Relaxed point defects in NbS2Cl2 (C2/m)

Each is one defect in a periodic cell, named by the atoms that it adds and removes. Nearby atoms may have rearranged, and its site needn't be the most stable one. Unless it was free, the lattice is the bulk crystal's, which may come from another functional.

One interstitial Nb atom (Cl20Nb11S20, charge +2, atomic moments summing to 0.9 μB), loosely relaxed in r2SCAN+rVV10:
51
Lattice="-8.6382 0 6.2181 -7.006 -5.5534 -6.24 7.006 -5.5534 6.24" pbc="T T T"
S -6.942 -5.556 -4.171
S -3.284 -5.552 -2.168
S -9.557 -5.556 -1.877
Cl -4.297 -8.825 -1.527
Cl -4.296 -2.285 -1.526
S -4.974 -5.555 -1.03
S -11.393 -5.553 -0.898
Nb -3.131 -7.009 -0.088
Nb -3.129 -4.102 -0.088
Nb -0.032 -9.655 -0.009
Nb -0.033 -1.454 -0.01
Nb -9.323 -7.028 0.09
Nb -9.32 -4.085 0.09
S -1.305 -5.558 0.79
S -13.879 -5.557 0.921
S -7.523 -5.559 0.877
Cl -1.978 -8.782 1.416
Cl 1.155 -7.857 1.446
Cl -5.064 -7.819 1.367
Cl -5.063 -3.291 1.368
Cl 1.155 -3.253 1.447
Cl -1.975 -2.33 1.413
Cl -8.134 -8.788 1.475
Nb -11.524 -5.558 1.524
Cl -8.132 -2.325 1.474
S -2.949 -5.555 1.926
S -9.053 -5.556 2.25
S -5.674 -5.551 4.181
S 0.515 -5.553 4.167
Cl -9.807 -7.882 4.723
Cl -9.803 -3.229 4.721
Cl -6.695 -8.818 4.795
Cl -0.442 -8.797 4.769
Cl -6.691 -2.291 4.797
Cl -0.443 -2.316 4.767
Cl -3.582 -7.89 4.88
Cl -3.581 -3.22 4.881
S -7.36 -5.553 5.279
S 5.175 -5.554 5.33
S -1.086 -5.555 5.374
Nb -5.574 -6.972 6.23
Nb 0.778 -6.99 6.192
Nb -5.573 -4.137 6.233
Nb 0.778 -4.121 6.193
S 2.613 -5.556 7.077
S -3.74 -5.556 7.162
Cl -4.236 -8.666 7.885
Cl -4.236 -2.449 7.888
S 0.978 -5.557 8.237
S -5.412 -5.558 8.28
S -1.809 -5.552 10.417

One interstitial Nb atom (Cl20Nb11S20, charge -2, atomic moments summing to 0.9 μB), loosely relaxed in r2SCAN+rVV10:
51
Lattice="-8.6382 0 6.2181 -7.006 -5.5534 -6.24 7.006 -5.5534 6.24" pbc="T T T"
S -7.304 -5.495 -3.914
Nb -5.291 -6.56 -3.005
S -3.042 -5.59 -2.366
S -9.669 -5.556 -2.046
Cl -4.28 -8.706 -1.723
Cl -4.337 -2.35 -1.605
S -11.285 -5.582 -0.779
S -5.273 -5.528 -0.798
Nb -3.173 -6.958 -0.208
Nb -3.221 -4.146 -0.225
Nb -9.377 -6.979 -0.023
Nb -9.392 -4.15 -0.003
Nb 0.094 -9.689 0.205
Nb 0.041 -1.405 0.212
S -1.382 -5.525 0.736
S -7.513 -5.568 0.839
S -13.563 -5.575 0.952
Cl -5.062 -7.951 1.234
Cl -5.097 -3.226 1.294
Cl -8.146 -8.731 1.404
Cl -1.985 -8.68 1.414
Cl -2.047 -2.369 1.404
Cl -8.153 -2.403 1.454
Cl 1.218 -7.87 1.566
S -3.057 -5.551 1.838
Cl 1.134 -3.114 1.764
S -9.194 -5.586 2.029
S 0.67 -5.575 4.099
S -5.603 -5.595 4.249
Cl -0.442 -2.34 4.598
Cl -0.525 -8.809 4.694
Cl -3.596 -7.976 4.742
Cl -3.531 -3.17 4.709
Cl -9.724 -7.915 4.779
Cl -9.772 -3.163 4.764
Cl -6.644 -8.813 4.934
Cl -6.66 -2.365 5.01
S -1.483 -5.6 5.449
S -7.19 -5.547 5.486
S 5.27 -5.528 5.458
Nb 0.614 -6.987 6.08
Nb 0.589 -4.223 6.076
Nb -5.34 -6.976 6.339
Nb -5.242 -4.219 6.302
S -3.207 -5.609 6.936
S 2.487 -5.582 6.93
Cl -4.204 -2.411 7.749
Cl -4.238 -8.783 7.766
S 0.885 -5.58 8.146
S -5.374 -5.535 8.294
S -1.667 -5.56 10.618

One interstitial Nb atom (Cl20Nb11S20, charge -4, atomic moments summing to 0.9 μB), loosely relaxed in r2SCAN+rVV10:
51
Lattice="-8.6382 0 6.2181 -7.006 -5.5534 -6.24 7.006 -5.5534 6.24" pbc="T T T"
S -7.367 -5.317 -3.848
Nb -5.386 -6.533 -3.141
S -3.058 -5.589 -2.365
S -9.635 -5.549 -2.05
Cl -4.277 -8.788 -1.629
Cl -4.343 -2.353 -1.574
S -11.285 -5.591 -0.794
S -5.285 -5.568 -0.802
Nb -3.195 -6.947 -0.218
Nb -3.248 -4.17 -0.21
Nb -9.365 -6.971 -0.034
Nb -9.389 -4.17 0.003
Nb 0.083 -9.651 0.196
Nb -0.109 -1.278 0.475
S -13.584 -5.583 0.833
S -7.5 -5.578 0.836
S -1.398 -5.525 0.758
Cl -5.081 -7.957 1.282
Cl -5.147 -3.238 1.316
Cl -8.145 -8.729 1.405
Cl -2.022 -8.633 1.386
Cl 1.233 -7.833 1.543
Cl -8.167 -2.42 1.476
Cl -2.15 -2.424 1.526
Cl 1.195 -3.089 1.654
S -3.083 -5.573 1.845
S -9.205 -5.593 2.036
S 0.717 -5.586 4.122
S -5.573 -5.672 4.168
Cl -0.406 -2.356 4.615
Cl -0.515 -8.772 4.735
Cl -3.574 -8.002 4.729
Cl -3.396 -3.202 4.671
Cl -9.736 -7.888 4.758
Cl -6.457 -2.5 4.833
Cl -6.657 -8.784 4.889
Cl -9.787 -3.145 4.882
S -7.163 -5.539 5.4
S -1.465 -5.606 5.473
S 5.227 -5.456 5.463
Nb 0.623 -6.969 6.121
Nb 0.633 -4.231 6.099
Nb -5.196 -4.22 6.167
Nb -5.337 -6.967 6.301
S -3.189 -5.616 6.942
S 2.501 -5.589 7.012
Cl -4.241 -8.781 7.75
Cl -4.209 -2.418 7.687
S 0.861 -5.576 8.191
S -5.384 -5.515 8.226
S -1.647 -5.662 10.717

One interstitial S atom (Cl20Nb10S21, charge +2), loosely relaxed in r2SCAN+rVV10:
51
Lattice="-8.6382 0 6.2181 -7.006 -5.5534 -6.24 7.006 -5.5534 6.24" pbc="T T T"
S -6.896 -5.49 -4.172
S -9.455 -5.599 -2.158
S -3.318 -5.516 -1.981
Cl -4.371 -8.687 -1.391
Cl -4.328 -2.246 -1.448
S -11.154 -5.591 -1.102
S -4.981 -5.492 -0.858
Nb -9.365 -6.996 -0.079
Nb -9.354 -4.147 -0.131
Nb -3.176 -4.036 0.035
Nb -0.104 -1.366 0.032
Nb -0.053 -9.579 0.057
Nb -3.174 -6.954 0.065
S -7.518 -5.561 0.772
S -13.896 -5.508 0.89
S -1.366 -5.482 0.96
Cl -11.407 -3.557 1.246
Cl -8.284 -8.779 1.444
Cl -11.384 -7.686 1.403
Cl -8.311 -2.316 1.403
Cl -1.977 -8.727 1.511
Cl -5.136 -7.832 1.488
Cl 1.243 -7.832 1.541
Cl -5.152 -3.204 1.459
Cl 1.045 -3.117 1.498
Cl -2.046 -2.214 1.461
S -9.148 -5.538 1.936
S -3.035 -5.484 2.076
S 0.504 -5.519 4.199
S -5.719 -5.47 4.344
Cl -0.428 -8.752 4.721
Cl -3.614 -7.9 4.695
Cl -0.463 -2.347 4.732
Cl -6.711 -8.766 4.795
Cl -9.825 -7.764 4.833
Cl -3.613 -3.308 4.834
Cl -9.841 -3.206 4.798
Cl -6.734 -2.289 4.841
S -1.143 -5.538 5.352
S 5.123 -5.442 5.378
S -7.311 -5.599 5.554
Nb -5.461 -7.128 6.239
Nb 0.681 -6.977 6.226
Nb 0.674 -4.076 6.246
Nb -5.575 -3.95 6.358
S -3.61 -5.519 6.871
S 2.493 -5.525 7.139
S 0.834 -5.54 8.268
S -4.471 -6.423 8.486
S -5.843 -4.947 8.657
S -1.844 -5.451 10.472

One interstitial S atom (Cl20Nb10S21, charge -2), loosely relaxed in r2SCAN+rVV10:
51
Lattice="-8.6382 0 6.2181 -7.006 -5.5534 -6.24 7.006 -5.5534 6.24" pbc="T T T"
S -6.968 -5.537 -4.165
S -9.126 -5.228 -2.233
S -3.205 -5.554 -2.033
S -10.966 -5.647 -1.48
Cl -4.257 -8.844 -1.366
Cl -4.127 -2.211 -1.414
S -4.947 -5.52 -0.972
Nb -9.159 -6.848 -0.271
Nb -0.02 -9.69 0.035
Nb -3.167 -6.973 0.007
Nb -3.136 -4.107 0.002
Nb -9.626 -4.235 0.066
Nb -0.029 -1.448 0.067
S -7.319 -5.281 0.413
S -1.35 -5.56 0.946
S -13.863 -5.577 1.011
S -11.05 -5.987 1.075
Cl -8.25 -8.787 1.295
Cl -2.023 -8.794 1.424
Cl 1.087 -7.866 1.447
Cl -5.159 -7.8 1.434
Cl -5.082 -3.211 1.432
Cl 0.954 -3.351 1.502
Cl -2.031 -2.279 1.46
S -8.749 -5.678 1.855
S -3.025 -5.544 2.048
S 0.684 -5.504 4.143
S -5.695 -5.503 4.267
Cl -0.098 -8.585 4.495
Cl -0.307 -2.434 4.552
Cl -6.674 -8.88 4.807
Cl -9.791 -7.843 4.811
Cl -3.582 -7.833 4.833
Cl -9.762 -3.278 4.809
Cl -6.652 -2.291 4.929
Cl -3.561 -3.318 5.051
S -1.026 -5.563 5.185
S 5.182 -5.568 5.339
S -7.372 -5.582 5.36
Nb 0.78 -6.977 6.137
Nb 0.729 -4.108 6.192
Nb -5.547 -7.033 6.259
Nb -5.591 -4.171 6.431
S 2.531 -5.519 7.194
S -3.785 -5.615 7.274
Cl -1.245 -7.824 7.509
Cl -4.421 -8.665 7.84
S 0.816 -5.572 8.227
S -5.474 -5.74 8.344
Cl -4.684 -2.848 8.279
S -1.778 -5.584 10.464

One interstitial S atom (Cl20Nb10S21, charge -4), loosely relaxed in r2SCAN+rVV10:
51
Lattice="-8.6382 0 6.2181 -7.006 -5.5534 -6.24 7.006 -5.5534 6.24" pbc="T T T"
S -6.96 -5.582 -4.392
S -4.504 -5.591 -3.131
S -9.475 -5.577 -2.039
S -2.904 -5.587 -1.964
Cl -4.372 -8.657 -1.444
Cl -4.374 -2.51 -1.448
S -11.175 -5.581 -0.957
S -5.177 -5.584 -0.274
Nb -9.35 -7.006 0.009
Nb -9.351 -4.157 0.013
Nb -3.246 -6.966 0.103
Nb -3.244 -4.2 0.099
S -13.976 -5.585 0.559
S -1.29 -5.584 0.798
S -7.548 -5.584 1.026
Cl 1.152 -7.898 1.324
Cl 1.15 -3.271 1.322
Cl -8.26 -8.807 1.451
Cl -1.931 -8.76 1.467
Cl -8.256 -2.358 1.454
Cl -1.931 -2.403 1.46
Cl -5.038 -8.058 1.682
Cl -5.037 -3.109 1.679
S -9.353 -5.585 2.045
S -2.783 -5.579 2.148
S -5.663 -5.579 4.116
S 0.723 -5.581 4.256
Cl -6.667 -8.776 4.672
Cl -9.86 -7.936 4.682
Cl -9.865 -3.227 4.672
Cl -6.664 -2.389 4.672
Cl -3.508 -7.856 4.771
Cl -3.511 -3.306 4.769
Cl -0.404 -8.844 4.858
Cl -0.404 -2.322 4.854
S -7.349 -5.581 5.205
S -0.953 -5.581 5.367
S 4.715 -5.58 5.43
Nb -8.844 -9.751 6.022
Nb -8.847 -1.413 6.02
Nb -5.54 -7.022 6.148
Nb -5.54 -4.142 6.149
Nb 0.879 -6.976 6.343
Nb 0.882 -4.19 6.343
S 2.963 -5.584 6.916
S -3.721 -5.58 7.091
Cl -4.375 -8.818 7.593
Cl -4.378 -2.344 7.589
S -5.393 -5.585 8.195
S 0.771 -5.584 8.295
S -1.781 -5.58 10.28

One interstitial S atom (Cl20Nb10S21, charge +1, atomic moments summing to 0.8 μB), loosely relaxed in r2SCAN+rVV10:
51
Lattice="-8.6382 0 6.2181 -7.006 -5.5534 -6.24 7.006 -5.5534 6.24" pbc="T T T"
S -6.89 -5.483 -4.176
S -9.459 -5.607 -2.157
S -3.333 -5.511 -1.998
Cl -4.356 -8.708 -1.341
S -11.154 -5.588 -1.095
S -4.995 -5.491 -0.877
Nb -9.363 -6.994 -0.073
Nb -9.349 -4.157 -0.13
Nb -0.058 -9.588 0.045
Nb -3.176 -4.056 0.029
Nb -0.103 -1.348 0.022
Nb -3.18 -6.918 0.063
S -7.515 -5.564 0.781
S -13.893 -5.512 0.885
S -1.353 -5.479 0.964
Cl -11.395 -3.546 1.244
Cl -11.381 -7.695 1.398
Cl -8.306 -2.319 1.405
Cl -8.279 -8.778 1.459
Cl -1.974 -8.727 1.501
Cl -5.136 -7.812 1.504
Cl 1.252 -7.833 1.528
Cl -5.146 -3.213 1.461
Cl 1.035 -3.114 1.487
Cl -2.038 -2.211 1.454
S -9.145 -5.543 1.944
S -3.014 -5.472 2.086
S 0.502 -5.512 4.203
S -5.729 -5.474 4.32
Cl -0.433 -8.75 4.722
Cl -3.604 -7.908 4.673
Cl -0.459 -2.348 4.743
Cl -6.715 -8.776 4.782
Cl -9.837 -7.76 4.821
Cl 2.674 -7.79 4.798
Cl -3.618 -3.309 4.837
Cl -9.846 -3.204 4.791
Cl -6.736 -2.289 4.835
S -1.14 -5.539 5.362
S 5.115 -5.438 5.359
S -7.316 -5.606 5.538
Nb -5.453 -7.122 6.218
Nb 0.688 -6.96 6.236
Nb 0.679 -4.093 6.266
Nb -5.586 -3.986 6.356
S -3.606 -5.538 6.878
S 2.501 -5.527 7.171
S 0.839 -5.549 8.293
S -4.51 -6.417 8.485
S -5.84 -4.909 8.684
S -1.857 -5.452 10.452

One interstitial S atom (Cl20Nb10S21, charge -1, atomic moments summing to 0.7 μB), loosely relaxed in r2SCAN+rVV10:
51
Lattice="-8.6382 0 6.2181 -7.006 -5.5534 -6.24 7.006 -5.5534 6.24" pbc="T T T"
S -6.842 -5.564 -4.219
S -9.216 -5.188 -2.084
S -3.244 -5.55 -2.015
Cl -4.255 -8.854 -1.369
Cl -4.136 -2.211 -1.417
S -11.019 -5.688 -1.343
S -4.966 -5.526 -0.957
Nb -9.084 -6.86 -0.206
Nb -3.178 -6.984 0.014
Nb -3.15 -4.107 0.009
Nb -0.039 -1.458 -0.007
Nb -9.623 -4.209 0.184
S -7.322 -5.193 0.351
S -13.834 -5.586 0.853
S -1.363 -5.57 0.938
Cl -8.253 -8.785 1.32
Cl -2.007 -8.834 1.409
Cl 1.065 -7.863 1.397
Cl -5.164 -7.81 1.439
Cl 0.87 -3.401 1.397
Cl -5.092 -3.211 1.434
Cl -2.034 -2.242 1.435
S -10.63 -6.063 1.504
S -8.545 -5.657 1.989
S -3.028 -5.551 2.052
S 0.667 -5.498 4.141
S -5.638 -5.53 4.237
Cl -0.104 -8.589 4.454
Cl -0.306 -2.407 4.561
Cl -6.68 -8.855 4.757
Cl -9.811 -7.841 4.781
Cl -9.789 -3.291 4.775
Cl -6.668 -2.318 4.841
Cl -3.563 -7.873 4.901
Cl -3.532 -3.3 5.081
S -1.035 -5.561 5.195
S -7.356 -5.598 5.271
S 5.175 -5.562 5.299
Nb 0.777 -6.984 6.125
Nb -8.656 -9.69 6.193
Nb 0.733 -4.112 6.194
Nb -5.563 -7.025 6.251
Nb -5.631 -4.171 6.375
S 2.524 -5.531 7.193
S -3.821 -5.579 7.3
Cl -1.271 -7.814 7.528
Cl -4.491 -8.711 7.837
S 0.805 -5.584 8.219
Cl -4.9 -2.715 8.183
S -5.535 -5.707 8.329
S -1.801 -5.58 10.4

One interstitial S atom (Cl20Nb10S21, charge -3, atomic moments summing to 0.7 μB), loosely relaxed in r2SCAN+rVV10:
51
Lattice="-8.6382 0 6.2181 -7.006 -5.5534 -6.24 7.006 -5.5534 6.24" pbc="T T T"
S -7.073 -5.58 -4.378
S -4.804 -5.588 -2.838
S -2.909 -5.586 -2.083
S -9.514 -5.579 -2.037
Cl -4.341 -8.692 -1.472
Cl -4.34 -2.474 -1.477
S -11.19 -5.581 -0.922
S -5.147 -5.583 -0.506
Nb -9.356 -7.012 0.01
Nb -3.173 -6.988 0.019
Nb -9.356 -4.152 0.012
Nb -3.169 -4.177 0.014
S -13.987 -5.583 0.718
S -1.271 -5.584 0.803
S -7.539 -5.583 0.959
Cl -8.235 -8.804 1.447
Cl -1.949 -8.739 1.44
Cl 1.142 -7.896 1.358
Cl 1.14 -3.27 1.359
Cl -8.229 -2.363 1.448
Cl -1.946 -2.427 1.432
Cl -5.03 -7.956 1.584
Cl -5.024 -3.21 1.577
S -9.269 -5.584 2.048
S -2.839 -5.58 2.057
S -5.665 -5.579 4.156
S 0.716 -5.579 4.242
Cl -6.664 -8.794 4.715
Cl -9.846 -7.916 4.68
Cl -9.851 -3.247 4.674
Cl -6.664 -2.37 4.717
Cl -0.413 -8.834 4.83
Cl -3.523 -7.856 4.792
Cl -3.525 -3.307 4.791
Cl -0.413 -2.331 4.828
S -7.345 -5.582 5.251
S -0.953 -5.582 5.363
S 4.755 -5.58 5.431
Nb -8.812 -9.746 6.042
Nb -8.813 -1.416 6.041
Nb -5.539 -7.024 6.189
Nb -5.54 -4.14 6.191
Nb 0.884 -6.974 6.319
Nb 0.885 -4.192 6.321
S 2.967 -5.584 6.919
S -3.719 -5.583 7.13
Cl -4.378 -8.85 7.641
Cl -4.379 -2.315 7.64
S -5.392 -5.586 8.233
S 0.805 -5.585 8.284
S -1.732 -5.58 10.305

One interstitial Cl atom (Cl21Nb10S20, charge +1), loosely relaxed in r2SCAN+rVV10:
51
Lattice="-8.6382 0 6.2181 -7.006 -5.5534 -6.24 7.006 -5.5534 6.24" pbc="T T T"
S -6.788 -5.557 -4.431
S -9.491 -5.552 -2.121
S -3.182 -5.557 -1.588
Cl -4.233 -8.773 -1.329
Cl -4.234 -2.339 -1.334
S -11.169 -5.553 -1.022
S -4.922 -5.557 -0.56
Nb -9.355 -6.997 -0.092
Nb -9.353 -4.114 -0.09
Nb -3.109 -7.083 0.256
Nb -3.108 -4.03 0.252
S -13.841 -5.554 0.514
S -7.584 -5.556 0.912
S -1.285 -5.555 1.13
Cl 1.208 -7.869 1.317
Cl 1.207 -3.241 1.319
Cl -8.218 -8.82 1.387
Cl -8.216 -2.291 1.387
Cl -1.883 -8.881 1.517
Cl -1.884 -2.229 1.515
Cl -5.074 -7.932 1.607
Cl -5.071 -3.179 1.603
S -9.298 -5.559 1.959
S -2.965 -5.555 2.23
Cl -12.626 -5.556 2.634
S -5.693 -5.552 4.034
S 0.708 -5.552 4.209
Cl -6.726 -8.78 4.601
Cl -3.509 -7.868 4.646
Cl -3.511 -3.241 4.645
Cl -6.731 -2.331 4.602
Cl -0.335 -8.838 4.769
Cl -9.843 -7.79 4.833
Cl -9.844 -3.32 4.829
Cl -0.338 -2.278 4.766
S -7.326 -5.556 5.196
S -1.006 -5.555 5.256
S 5.148 -5.556 5.319
Nb -8.645 -9.617 6.08
Nb -5.476 -6.988 6.061
Nb -5.477 -4.122 6.063
Nb -8.648 -1.493 6.079
Nb 0.766 -6.991 6.258
Nb 0.766 -4.12 6.261
S -3.653 -5.555 6.946
S 2.565 -5.556 7.211
Cl -4.278 -8.712 7.521
Cl -4.281 -2.396 7.52
S -5.292 -5.557 8.105
S 0.878 -5.56 8.291
S -1.909 -5.552 10.302

One interstitial Cl atom (Cl21Nb10S20, charge -1), relaxed in r2SCAN+rVV10:
51
Lattice="-8.6382 0 6.2181 -7.006 -5.5534 -6.24 7.006 -5.5534 6.24" pbc="T T T"
S -6.769 -5.449 -4.45
Cl -5.035 -7.099 -3.137
S -9.449 -5.562 -2.066
S -3.364 -5.445 -1.797
Cl -4.295 -2.257 -1.281
Cl -4.186 -9.001 -1.09
S -11.164 -5.571 -1.018
S -4.958 -5.489 -0.608
Nb -9.381 -7.007 -0.025
Nb -9.385 -4.14 -0.02
Nb -3.121 -6.962 0.152
Nb -3.102 -4.067 0.206
S -13.816 -5.488 0.575
S -7.604 -5.57 0.977
S -1.277 -5.543 1.033
Cl 1.059 -3.446 1.079
Cl 1.169 -7.808 1.27
Cl -1.898 -8.839 1.434
Cl -8.271 -8.796 1.508
Cl -8.27 -2.344 1.477
Cl -1.874 -2.17 1.46
Cl -5.089 -7.87 1.611
Cl -5.081 -3.205 1.631
S -9.32 -5.571 2.022
S -2.906 -5.566 2.207
S -5.538 -5.593 4.02
S 0.622 -5.536 4.339
Cl -6.688 -8.757 4.576
Cl -6.678 -2.315 4.595
Cl -3.497 -7.898 4.725
Cl -9.888 -7.722 4.748
Cl -3.49 -3.243 4.686
Cl -9.868 -3.286 4.776
Cl -0.375 -8.814 4.85
Cl -0.39 -2.329 4.907
S -7.263 -5.569 5.036
S 5.152 -5.541 5.201
S -1.063 -5.56 5.425
Nb -8.666 -9.619 6.006
Nb -5.498 -4.134 6.037
Nb -5.5 -7 6.077
Nb -8.646 -1.407 6.055
Nb 0.741 -7.002 6.366
Nb 0.743 -4.136 6.405
S -3.693 -5.562 7.016
S 2.504 -5.576 7.411
Cl -4.355 -2.331 7.523
Cl -4.384 -8.817 7.591
S -5.377 -5.535 8.104
S 0.779 -5.599 8.423
S -1.861 -5.557 10.243

One interstitial Cl atom (Cl21Nb10S20, charge -3), loosely relaxed in r2SCAN+rVV10:
51
Lattice="-8.6382 0 6.2181 -7.006 -5.5534 -6.24 7.006 -5.5534 6.24" pbc="T T T"
S -6.792 -5.558 -4.455
S -9.555 -5.549 -2.061
S -3.738 -5.557 -1.622
Cl -7.333 -3.298 -1.421
Cl -4.305 -8.64 -1.333
Cl -4.304 -2.472 -1.334
S -11.159 -5.553 -0.83
S -5.117 -5.556 -0.171
Nb -9.302 -6.992 -0.03
Nb -9.302 -4.116 -0.027
Nb -3.17 -6.985 0.278
Nb -3.171 -4.127 0.279
S -14.004 -5.557 0.358
S -7.572 -5.555 1.044
S -1.281 -5.557 1.047
Cl 1.221 -7.889 1.245
Cl 1.221 -3.224 1.243
Cl -8.156 -8.782 1.415
Cl -8.153 -2.33 1.418
Cl -1.861 -8.784 1.528
Cl -1.86 -2.328 1.522
Cl -4.978 -8.027 1.736
Cl -4.979 -3.088 1.735
S -9.397 -5.558 1.996
Cl -11.954 -5.56 2.13
S -2.833 -5.555 2.322
S -5.653 -5.554 3.987
S 0.83 -5.554 4.264
Cl -6.743 -8.729 4.566
Cl -3.482 -3.222 4.649
Cl -6.734 -2.377 4.566
Cl -3.482 -7.887 4.65
Cl -9.961 -7.675 4.774
Cl -9.958 -3.436 4.77
Cl -0.327 -2.258 4.817
S -7.33 -5.552 5.089
S -0.887 -5.555 5.316
S 4.683 -5.554 5.452
Nb -8.869 -9.714 5.973
Nb -5.494 -6.987 6.014
Nb -5.493 -4.122 6.014
Nb -8.871 -1.396 5.971
Nb 0.913 -6.941 6.361
Nb 0.914 -4.172 6.362
S -3.663 -5.557 6.879
S 2.977 -5.557 6.982
Cl -4.17 -8.512 7.538
Cl -4.167 -2.601 7.535
S -5.296 -5.555 8.046
S 0.792 -5.557 8.327
S -1.864 -5.552 10.219

Nb in place of one S atom (Cl20Nb11S19, charge +1), loosely relaxed in r2SCAN+rVV10:
50
Lattice="-8.6382 0 6.2181 -7.006 -5.5534 -6.24 7.006 -5.5534 6.24" pbc="T T T"
S -6.427 -5.555 -4.432
S -9.444 -5.55 -2.111
S -3.381 -5.552 -1.96
Cl -4.309 -8.815 -1.4
Cl -4.311 -2.294 -1.4
S -11.055 -5.555 -0.913
S -5 -5.554 -0.789
Nb -0.08 -9.618 -0.04
Nb -9.304 -6.992 -0.014
Nb -9.306 -4.116 -0.012
Nb -0.081 -1.49 -0.041
Nb -3.155 -6.996 0.069
Nb -13.438 -5.555 0.056
Nb -3.155 -4.114 0.069
S -7.499 -5.553 0.902
S -1.332 -5.555 0.955
Cl 1.147 -7.788 1.352
Cl -11.545 -7.627 1.367
Cl -11.549 -3.481 1.366
Cl 1.149 -3.318 1.355
Cl -8.274 -8.804 1.481
Cl -1.936 -8.8 1.535
Cl -5.105 -7.883 1.518
Cl -5.104 -3.225 1.519
Cl -8.275 -2.304 1.481
Cl -1.936 -2.309 1.534
S -9.158 -5.556 2.03
S -2.973 -5.557 2.103
S 0.571 -5.552 4.237
S -5.581 -5.55 4.16
Cl -6.661 -9.087 4.788
Cl -0.401 -8.794 4.794
Cl -3.56 -7.877 4.818
Cl -9.847 -7.785 4.769
Cl -9.846 -3.323 4.77
Cl -3.558 -3.232 4.82
Cl -0.401 -2.316 4.792
Cl -6.661 -2.022 4.788
S -7.289 -5.552 5.217
S -1.085 -5.554 5.364
S 5.075 -5.555 5.535
Nb -5.505 -6.984 6.209
Nb -5.503 -4.123 6.212
Nb 0.738 -6.992 6.273
Nb 0.738 -4.117 6.274
S -3.703 -5.556 7.147
S 2.546 -5.555 7.206
S -5.382 -5.557 8.248
S 0.869 -5.557 8.307
S -2.13 -5.552 10.356

Nb in place of one S atom (Cl20Nb11S19, charge +3), loosely relaxed in r2SCAN+rVV10:
50
Lattice="-8.6382 0 6.2181 -7.006 -5.5534 -6.24 7.006 -5.5534 6.24" pbc="T T T"
S -6.254 -5.47 -4.464
S -9.268 -5.609 -2.161
S -3.338 -5.532 -1.907
Cl -4.278 -2.27 -1.357
Cl -4.264 -8.823 -1.35
S -10.974 -5.457 -1.14
S -4.977 -5.541 -0.751
Nb -9.295 -6.973 -0.053
Nb -9.261 -4.107 -0.068
Nb -0.204 -9.618 -0.004
Nb -3.176 -7.018 0.103
Nb -13.201 -5.766 0.115
Nb -3.154 -4.062 0.098
S -7.486 -5.562 0.891
S -1.348 -5.555 0.968
Cl 1.093 -7.778 1.305
Cl -11.648 -7.497 1.325
Cl -11.633 -3.633 1.296
Cl 1.118 -3.318 1.302
Cl -8.327 -8.776 1.472
Cl -5.129 -7.88 1.544
Cl -5.11 -3.201 1.536
Cl -8.313 -2.308 1.463
Cl -1.897 -2.282 1.531
Cl -1.951 -8.796 1.598
S -9.167 -5.527 1.979
S -2.995 -5.537 2.113
S -5.57 -5.573 4.144
S 0.595 -5.54 4.256
Cl -6.68 -2.008 4.736
Cl -0.354 -8.77 4.78
Cl -3.558 -7.86 4.818
Cl -9.84 -7.799 4.794
Cl -9.835 -3.279 4.796
Cl -3.583 -3.214 4.835
Cl -0.359 -2.319 4.8
Cl -6.691 -9.318 4.913
S -7.293 -5.584 5.181
S -1.087 -5.548 5.348
S 5.003 -5.531 5.59
Nb -5.515 -7.002 6.197
Nb -5.525 -4.153 6.186
Nb -8.68 -1.453 6.159
Nb 0.725 -6.986 6.287
Nb 0.715 -4.106 6.293
S -3.732 -5.567 7.151
S 2.501 -5.538 7.277
S -5.425 -5.573 8.236
S 0.787 -5.546 8.317
S -2.21 -5.546 10.405

Nb in place of one S atom (Cl20Nb11S19, charge -1), loosely relaxed in r2SCAN+rVV10:
50
Lattice="-8.6382 0 6.2181 -7.006 -5.5534 -6.24 7.006 -5.5534 6.24" pbc="T T T"
S -6.347 -5.562 -4.394
S -8.59 -5.505 -2.259
S -3.372 -5.55 -1.916
Cl -4.193 -8.88 -1.332
Cl -4.232 -2.258 -1.322
S -11.139 -5.573 -1.057
S -5.01 -5.566 -0.768
Nb -9.094 -6.89 -0.464
Nb -9.22 -4.181 -0.343
Nb -0.03 -9.638 0.028
Nb -0.044 -1.48 0.022
Nb -3.156 -7.002 0.107
Nb -13.298 -5.582 0.139
Nb -3.164 -4.115 0.112
S -7.513 -5.523 0.91
S -1.371 -5.561 1.031
Cl -8.276 -8.745 1.286
Cl 1.016 -7.709 1.385
Cl -11.831 -3.503 1.41
Cl 0.945 -3.438 1.375
Cl -8.337 -2.341 1.356
Cl -5.123 -7.879 1.531
Cl -12.016 -7.544 1.49
Cl -1.972 -8.8 1.566
Cl -5.135 -3.239 1.555
Cl -2.002 -2.3 1.56
S -9.385 -5.637 1.688
S -3.032 -5.562 2.146
S -5.615 -5.52 4.235
S 0.682 -5.586 4.258
Cl -0.175 -2.506 4.589
Cl -0.24 -8.632 4.714
Cl -6.65 -9.056 4.845
Cl -9.825 -7.764 4.825
Cl -3.611 -7.811 4.844
Cl -9.847 -3.34 4.818
Cl -6.661 -2.067 4.835
Cl -3.586 -3.274 4.933
S -7.343 -5.552 5.246
S -1.028 -5.553 5.301
S 5.117 -5.554 5.584
Nb -5.58 -6.983 6.274
Nb 0.748 -6.984 6.305
Nb -5.612 -4.096 6.301
Nb 0.77 -4.132 6.269
S -3.79 -5.525 7.234
S 2.522 -5.559 7.343
S -5.469 -5.562 8.322
S 0.78 -5.538 8.338
S -2.077 -5.551 10.407
